Relaxed crystal structures

Cs2HF (P4/mmm), relaxed in r2SCAN+rVV10:
{"group": "P4/mmm", "cell": {"a": 3.659, "c": 7.362}, "sites": [["Cs", "2h", 0.5, 0.5, 0.257], ["H", "1a", 0, 0, 0], ["F", "1b", 0, 0, 0.5]]}

Cs2HF (P4/mmm), relaxed in r2SCAN:
{"group": "P4/mmm", "cell": {"a": 5.236, "c": 3.697}, "sites": [["Cs", "2e", 0, 0.5, 0.5], ["H", "1a", 0, 0, 0], ["F", "1c", 0.5, 0.5, 0]]}

CsRbH2 (P4/mmm), relaxed in r2SCAN:
{"group": "P4/mmm", "cell": {"a": 3.7, "c": 7.4}, "sites": [["Cs", "1a", 0, 0, 0], ["Rb", "1b", 0, 0, 0.5], ["H", "2h", 0.5, 0.5, 0.2599]]}

Cs3H2F (P4/mmm), relaxed in r2SCAN+rVV10:
{"group": "P4/mmm", "cell": {"a": 3.688, "c": 11.122}, "sites": [["Cs", "1c", 0.5, 0.5, 0], ["Cs", "2h", 0.5, 0.5, 0.3393], ["H", "2g", 0, 0, 0.1691], ["F", "1b", 0, 0, 0.5]]}

Cs2HF (Fm-3m), relaxed in r2SCAN:
{"group": "Fm-3m", "cell": {"a": 7.403}, "sites": [["Cs", "8c", 0.25, 0.25, 0.25], ["H", "4a", 0, 0, 0], ["F", "4b", 0.5, 0.5, 0.5]]}

Cs2LiH3 (P4/mmm), relaxed in r2SCAN:
{"group": "P4/mmm", "cell": {"a": 4.127, "c": 8.133}, "sites": [["Cs", "2h", 0.5, 0.5, 0.2274], ["H", "1a", 0, 0, 0], ["Li", "1b", 0, 0, 0.5], ["H", "2e", 0, 0.5, 0.5]]}

CsHS (P4/nmm), relaxed in r2SCAN+rVV10:
{"group": "P4/nmm", "origin": 1, "cell": {"a": 6.291, "c": 3.894}, "sites": [["Cs", "2a", 0, 0, 0], ["S", "2c", 0, 0.5, 0.4811], ["H", "2c", 0, 0.5, 0.8267]]}

CsH (I41md), relaxed in r2SCAN:
{"group": "I4_1md", "cell": {"a": 4.051, "c": 15.204}, "sites": [["Cs", "4a", 0, 0, 0], ["H", "4a", 0, 0, 0.4124]]}

CsH (P-6m2), relaxed in r2SCAN+rVV10:
{"group": "P-6m2", "cell": {"a": 4.236, "c": 3.89}, "sites": [["Cs", "1a", 0, 0, 0], ["H", "1d", "1/3", "2/3", 0.5]]}
